Relaxed crystal structures

Ti2FeCoSi (P4/nmm), relaxed in r2SCAN:
{"group": "P4/nmm", "origin": 2, "cell": {"a": 2.904, "c": 14.908}, "sites": [["Ti", "2c", 0.25, 0.25, 0.0614], ["Ti", "2c", 0.25, 0.25, 0.4382], ["Fe", "2c", 0.25, 0.25, 0.6608], ["Co", "2c", 0.25, 0.25, 0.8344], ["Si", "2c", 0.25, 0.25, 0.2528]]}

Ti2FeCoSi (Cm), relaxed in r2SCAN:
{"group": "Cm", "cell": {"a": 17.56, "b": 4.8, "c": 7.865, "beta": 100.72}, "sites": [["Co", "4b", 0.168, 0.2516, 0.2175], ["Co", "4b", 0.8281, 0.25, 0.7799], ["Fe", "4b", 0.0934, 0.2586, 0.6879], ["Fe", "4b", 0.9037, 0.2608, 0.3041], ["Si", "2a", 0.1276, 0, 0.959], ["Si", "2a", 0.869, 0, 0.0357], ["Fe", "2a", 0.1338, 0, 0.4477], ["Co", "2a", 0.8643, 0, 0.5423], ["Si", "2a", 0.783, 0, 0.2656], ["Si", "2a", 0.2148, 0, 0.7336], ["Si", "2a", -0.002, 0, 0.4969], ["Ti", "2a", 0.5653, 0, 0.9741], ["Ti", "2a", 0.43, 0, 0.0146], ["Ti", "2a", 0.023, 0, 0.1721], ["Ti", "2a", 0.9708, 0, 0.8195], ["Ti", "2a", 0.5488, 0, 0.3675], ["Ti", "2a", 0.4489, 0, 0.6272], ["Ti", "2a", 0.7105, 0, 0.9145], ["Ti", "2a", 0.2854, 0, 0.0849], ["Ti", "2a", 0.7102, 0, 0.5432], ["Ti", "2a", 0.2909, 0, 0.4605]]}

Ti2FeCoSi (R3m), relaxed in r2SCAN:
{"group": "R3m", "cell": {"a": 4.113, "c": 25.833}, "sites": [["Ti", "3a", 0, 0, 0.001], ["Si", "3a", 0, 0, 0.7111], ["Fe", "3a", 0, 0, 0.4014], ["Ti", "3a", 0, 0, 0.1026], ["Co", "3a", 0, 0, 0.8054], ["Ti", "3a", 0, 0, 0.506], ["Fe", "3a", 0, 0, 0.2001], ["Si", "3a", 0, 0, 0.8984], ["Co", "3a", 0, 0, 0.5998], ["Ti", "3a", 0, 0, 0.2961]]}

Ti2FeCoSi (Imm2), relaxed in r2SCAN:
{"group": "Imm2", "cell": {"a": 3.868, "b": 7.264, "c": 4.821}, "sites": [["Si", "2a", 0, 0, 0], ["Ti", "4d", 0, 0.2051, 0.4961], ["Fe", "2b", 0, 0.5, 0.7824], ["Co", "2b", 0, 0.5, 0.2402]]}

Ti2FeCoSi (Cm), relaxed in r2SCAN:
{"group": "Cm", "cell": {"a": 8.167, "b": 4.83, "c": 16.736, "beta": 100.22}, "sites": [["Si", "2a", 0, 0, 0], ["Ti", "2a", 0.6766, 0, 0.0303], ["Ti", "2a", 0.3232, 0, 0.9705], ["Fe", "2a", 0.2128, 0, 0.1189], ["Co", "2a", 0.7904, 0, 0.8815], ["Fe", "4b", 0.9579, 0.2547, 0.1185], ["Fe", "4b", 0.0444, 0.2555, 0.881], ["Ti", "2a", 0.7367, 0, 0.208], ["Ti", "2a", 0.2629, 0, 0.7913], ["Si", "2a", 0.0871, 0, 0.2382], ["Si", "2a", 0.9115, 0, 0.7616], ["Ti", "2a", 0.4241, 0, 0.2624], ["Ti", "2a", 0.573, 0, 0.7365], ["Si", "2a", 0.9475, 0, 0.3587], ["Si", "2a", 0.0508, 0, 0.6408], ["Co", "4b", 0.7008, 0.2496, 0.3536], ["Co", "4b", 0.2979, 0.2496, 0.6469], ["Ti", "2a", 0.4722, 0, 0.4238], ["Ti", "2a", 0.5258, 0, 0.5758], ["Ti", "2a", 0.1708, 0, 0.5003], ["Ti", "2a", 0.8275, 0, 0.4999]]}

Ti2FeCoSi (Cm), relaxed in r2SCAN:
{"group": "Cm", "cell": {"a": 8.263, "b": 4.815, "c": 36.458, "beta": 91.74}, "sites": [["Si", "2a", 0, 0, 0], ["Ti", "2a", 0.3393, 0, 0.0131], ["Ti", "2a", 0.6672, 0, 0.9874], ["Co", "2a", 0.8445, 0, 0.0537], ["Fe", "2a", 0.1749, 0, 0.9484], ["Fe", "4b", 0.099, 0.2556, 0.0537], ["Co", "4b", 0.9168, 0.2535, 0.9483], ["Ti", "2a", 0.3512, 0, 0.094], ["Ti", "2a", 0.6567, 0, 0.9093], ["Si", "2a", 0.0187, 0, 0.1072], ["Si", "2a", 0.9862, 0, 0.8967], ["Ti", "2a", 0.6864, 0, 0.1202], ["Ti", "2a", 0.3221, 0, 0.8837], ["Co", "2a", 0.1936, 0, 0.1607], ["Co", "2a", 0.8161, 0, 0.843], ["Fe", "4b", 0.9393, 0.2558, 0.1607], ["Fe", "4b", 0.0705, 0.2557, 0.843], ["Ti", "2a", 0.6976, 0, 0.201], ["Ti", "2a", 0.3121, 0, 0.8028], ["Si", "2a", 0.0337, 0, 0.2144], ["Si", "2a", 0.9759, 0, 0.7894], ["Ti", "2a", 0.3697, 0, 0.2273], ["Ti", "2a", 0.6399, 0, 0.7764], ["Co", "2a", 0.8738, 0, 0.2678], ["Co", "2a", 0.136, 0, 0.736], ["Fe", "4b", 0.1281, 0.2554, 0.2679], ["Fe", "4b", 0.8817, 0.2555, 0.7359], ["Ti", "2a", 0.3834, 0, 0.3079], ["Ti", "2a", 0.6263, 0, 0.6959], ["Si", "2a", 0.0456, 0, 0.3217], ["Si", "2a", 0.9641, 0, 0.6821], ["Ti", "2a", 0.7173, 0, 0.3334], ["Ti", "2a", 0.2923, 0, 0.6704], ["Si", "2a", 0.237, 0, 0.3761], ["Si", "2a", 0.7727, 0, 0.6277], ["Co", "4b", 0.9818, 0.2512, 0.3742], ["Co", "4b", 0.0279, 0.2512, 0.6296], ["Ti", "2a", 0.7418, 0, 0.4072], ["Ti", "2a", 0.2679, 0, 0.5966], ["Ti", "2a", 0.0824, 0, 0.44], ["Ti", "2a", 0.9273, 0, 0.5638], ["Ti", "2a", 0.4122, 0, 0.4397], ["Ti", "2a", 0.5975, 0, 0.5641], ["Ti", "2a", 0.7515, 0, 0.4776], ["Ti", "2a", 0.2581, 0, 0.5262], ["Si", "4b", 0.0048, 0.2499, 0.5019]]}

Ti2FeCoSi (C2/m), relaxed in r2SCAN:
{"group": "C2/m", "cell": {"a": 8.247, "b": 4.851, "c": 19.747, "beta": 99.33}, "sites": [["Si", "2a", 0, 0, 0], ["Ti", "4i", 0.3436, 0, 0.0244], ["Fe", "4i", 0.8695, 0, 0.1002], ["Fe", "8j", 0.1249, 0.2551, 0.1005], ["Ti", "4i", 0.4054, 0, 0.1736], ["Si", "4i", 0.0764, 0, 0.2008], ["Ti", "4i", 0.7593, 0, 0.2251], ["Si", "4i", 0.3086, 0, 0.2993], ["Co", "8j", 0.0432, 0.253, 0.297], ["Ti", "4i", 0.804, 0, 0.3733], ["Ti", "4i", 0.1485, 0, 0.3977], ["Ti", "4i", 0.4946, 0, 0.4268], ["Si", "2c", 0, 0, 0.5], ["Co", "4f", 0.25, 0.25, 0.5]]}

Ti2FeCoSi (Cm), relaxed in r2SCAN:
{"group": "Cm", "cell": {"a": 8.299, "b": 4.806, "c": 36.058, "beta": 91.74}, "sites": [["Si", "2a", 0, 0, 0], ["Ti", "2a", 0.3357, 0, 0.0135], ["Ti", "2a", 0.6644, 0, 0.9867], ["Fe", "2a", 0.8368, 0, 0.0542], ["Co", "2a", 0.1595, 0, 0.9458], ["Fe", "4b", 0.0923, 0.2554, 0.0539], ["Fe", "4b", 0.9046, 0.256, 0.9458], ["Ti", "2a", 0.3463, 0, 0.0947], ["Ti", "2a", 0.6538, 0, 0.9049], ["Si", "2a", 0.0149, 0, 0.1081], ["Si", "2a", 0.9855, 0, 0.8917], ["Ti", "2a", 0.6837, 0, 0.1219], ["Ti", "2a", 0.3173, 0, 0.8778], ["Fe", "2a", 0.1924, 0, 0.1623], ["Fe", "2a", 0.808, 0, 0.8374], ["Fe", "4b", 0.937, 0.2554, 0.1622], ["Fe", "4b", 0.0635, 0.2553, 0.8378], ["Ti", "2a", 0.6938, 0, 0.2039], ["Ti", "2a", 0.3073, 0, 0.7959], ["Si", "2a", 0.0292, 0, 0.2164], ["Si", "2a", 0.972, 0, 0.7835], ["Ti", "2a", 0.3643, 0, 0.229], ["Ti", "2a", 0.6372, 0, 0.771], ["Co", "2a", 0.8661, 0, 0.2666], ["Co", "2a", 0.135, 0, 0.7332], ["Co", "4b", 0.1211, 0.2547, 0.2672], ["Co", "4b", 0.88, 0.2546, 0.7326], ["Ti", "2a", 0.3807, 0, 0.3046], ["Ti", "2a", 0.6202, 0, 0.6953], ["Si", "2a", 0.0405, 0, 0.3177], ["Si", "2a", 0.9606, 0, 0.6821], ["Ti", "2a", 0.7155, 0, 0.3279], ["Ti", "2a", 0.2856, 0, 0.672], ["Si", "2a", 0.2318, 0, 0.3728], ["Si", "2a", 0.7691, 0, 0.6271], ["Co", "4b", 0.9775, 0.2518, 0.3712], ["Co", "4b", 0.0234, 0.2518, 0.6286], ["Ti", "2a", 0.7366, 0, 0.404], ["Ti", "2a", 0.2643, 0, 0.5959], ["Ti", "2a", 0.0783, 0, 0.4374], ["Ti", "2a", 0.9226, 0, 0.5625], ["Ti", "2a", 0.4079, 0, 0.4371], ["Ti", "2a", 0.593, 0, 0.5628], ["Ti", "2a", 0.7472, 0, 0.4755], ["Ti", "2a", 0.2537, 0, 0.5244], ["Si", "4b", 0.0004, 0.25, 0.4999]]}

Ti2FeCoSi (P1), relaxed in r2SCAN:
{"group": "P1", "cell": {"a": 9.082, "b": 4.789, "c": 7.895, "alpha": 89.41, "beta": 98.52, "gamma": 74.89}, "sites": [["Si", "1a", 0, 0, 0.5], ["Si", "1a", 0.3383, 0.0884, 0.2294], ["Si", "1a", 0.6643, 0.912, 0.7711], ["Si", "1a", 0.2606, 0.8634, 0.956], ["Si", "1a", 0.7383, 0.1356, 0.0449], ["Co", "1a", 0.3379, 0.5803, 0.2173], ["Co", "1a", 0.6613, 0.4204, 0.7823], ["Co", "1a", 0.2682, 0.8664, 0.4553], ["Co", "1a", 0.732, 0.134, 0.5441], ["Co", "1a", 0.5716, 0.2052, 0.2583], ["Fe", "1a", 0.4282, 0.7891, 0.7386], ["Fe", "1a", 0.1866, 0.1657, 0.6917], ["Fe", "1a", 0.1892, 0.6472, 0.6905], ["Fe", "1a", 0.8133, 0.8332, 0.3089], ["Fe", "1a", 0.809, 0.3526, 0.3109], ["Ti", "1a", 0.1339, 0.4309, 0.9794], ["Ti", "1a", 0.8659, 0.568, 0.0216], ["Ti", "1a", 0.0506, 0.9749, 0.1754], ["Ti", "1a", 0.9499, 0.0237, 0.8255], ["Ti", "1a", 0.1026, 0.4468, 0.3733], ["Ti", "1a", 0.8983, 0.5521, 0.6279], ["Ti", "1a", 0.4272, 0.2877, 0.9179], ["Ti", "1a", 0.5728, 0.7064, 0.0836], ["Ti", "1a", 0.4286, 0.2902, 0.5452], ["Ti", "1a", 0.5753, 0.7103, 0.453]]}

Ti2FeCoSi (P1), relaxed in r2SCAN:
{"group": "P1", "cell": {"a": 4.77, "b": 4.809, "c": 36.228, "alpha": 90, "beta": 91.6, "gamma": 59.72}, "sites": [["Si", "1a", 0, 0, 0], ["Ti", "1a", 0.6712, 0.6644, 0.0135], ["Ti", "1a", 0.3293, 0.3353, 0.9867], ["Fe", "1a", 0.6745, 0.1628, 0.054], ["Co", "1a", 0.318, 0.841, 0.946], ["Fe", "1a", 0.1846, 0.163, 0.0538], ["Fe", "1a", 0.1846, 0.6525, 0.0537], ["Fe", "1a", 0.8088, 0.3515, 0.946], ["Fe", "1a", 0.8088, 0.8396, 0.946], ["Ti", "1a", 0.6946, 0.6527, 0.0945], ["Ti", "1a", 0.3057, 0.3471, 0.9053], ["Si", "1a", 0.0312, 0.9844, 0.108], ["Si", "1a", 0.9687, 0.0156, 0.892], ["Ti", "1a", 0.3686, 0.3158, 0.1211], ["Ti", "1a", 0.6321, 0.6838, 0.8781], ["Fe", "1a", 0.3856, 0.8074, 0.1618], ["Fe", "1a", 0.6127, 0.1936, 0.838], ["Fe", "1a", 0.8744, 0.3177, 0.162], ["Fe", "1a", 0.8745, 0.8081, 0.162], ["Fe", "1a", 0.1233, 0.1936, 0.8383], ["Fe", "1a", 0.1233, 0.683, 0.8383], ["Ti", "1a", 0.3789, 0.3107, 0.2016], ["Ti", "1a", 0.61, 0.6949, 0.7967], ["Si", "1a", 0.068, 0.9663, 0.2161], ["Si", "1a", 0.9393, 0.0303, 0.7841], ["Ti", "1a", 0.7267, 0.6369, 0.2286], ["Ti", "1a", 0.2695, 0.3653, 0.7716], ["Si", "1a", 0.6995, 0.1506, 0.2676], ["Co", "1a", 0.265, 0.8676, 0.734], ["Co", "1a", 0.225, 0.1384, 0.2687], ["Co", "1a", 0.2248, 0.6371, 0.2687], ["Co", "1a", 0.7555, 0.3765, 0.7334], ["Co", "1a", 0.756, 0.8671, 0.7334], ["Ti", "1a", 0.7527, 0.6238, 0.3072], ["Ti", "1a", 0.2367, 0.3809, 0.6963], ["Si", "1a", 0.0822, 0.9592, 0.3206], ["Si", "1a", 0.9158, 0.0418, 0.683], ["Ti", "1a", 0.4132, 0.2938, 0.3332], ["Ti", "1a", 0.5668, 0.7162, 0.6731], ["Si", "1a", 0.4594, 0.7699, 0.3751], ["Si", "1a", 0.5324, 0.2335, 0.6281], ["Co", "1a", 0.947, 0.2766, 0.373], ["Co", "1a", 0.9463, 0.7771, 0.3728], ["Co", "1a", 0.0413, 0.2304, 0.6296], ["Co", "1a", 0.0413, 0.728, 0.6297], ["Ti", "1a", 0.4641, 0.2673, 0.4059], ["Ti", "1a", 0.5219, 0.7385, 0.5973], ["Ti", "1a", 0.1437, 0.929, 0.4383], ["Ti", "1a", 0.8439, 0.0793, 0.564], ["Ti", "1a", 0.8187, 0.5897, 0.4377], ["Ti", "1a", 0.1727, 0.4131, 0.5644], ["Ti", "1a", 0.4879, 0.2557, 0.4779], ["Ti", "1a", 0.4981, 0.7502, 0.5248], ["Si", "1a", -0.0068, 0.2546, 0.5012], ["Co", "1a", -0.0071, 0.7537, 0.501]]}

Ti2FeCoSi (Cm), relaxed in r2SCAN:
{"group": "Cm", "cell": {"a": 15.081, "b": 7.654, "c": 4.791, "beta": 108.37}, "sites": [["Ti", "4b", 0, 0.1835, 0], ["Ti", "4b", 0.0876, 0.3002, 0.5886], ["Ti", "4b", 0.2143, 0.3061, 0.2174], ["Ti", "4b", 0.3087, 0.1897, 0.8123], ["Fe", "2a", 0.0104, 0, 0.509], ["Fe", "2a", 0.3008, 0, 0.3068], ["Fe", "2a", 0.4499, 0, 0.1975], ["Fe", "2a", 0.4514, 0, 0.7085], ["Co", "2a", 0.1554, 0, 0.4067], ["Co", "2a", 0.5911, 0, 0.0961], ["Co", "2a", 0.8618, 0, 0.6124], ["Co", "2a", 0.8633, 0, 0.1112], ["Si", "2a", 0.1561, 0, 0.9075], ["Si", "2a", 0.7293, 0, 0.7319], ["Si", "4b", 0.4008, 0.2555, 0.4027]]}
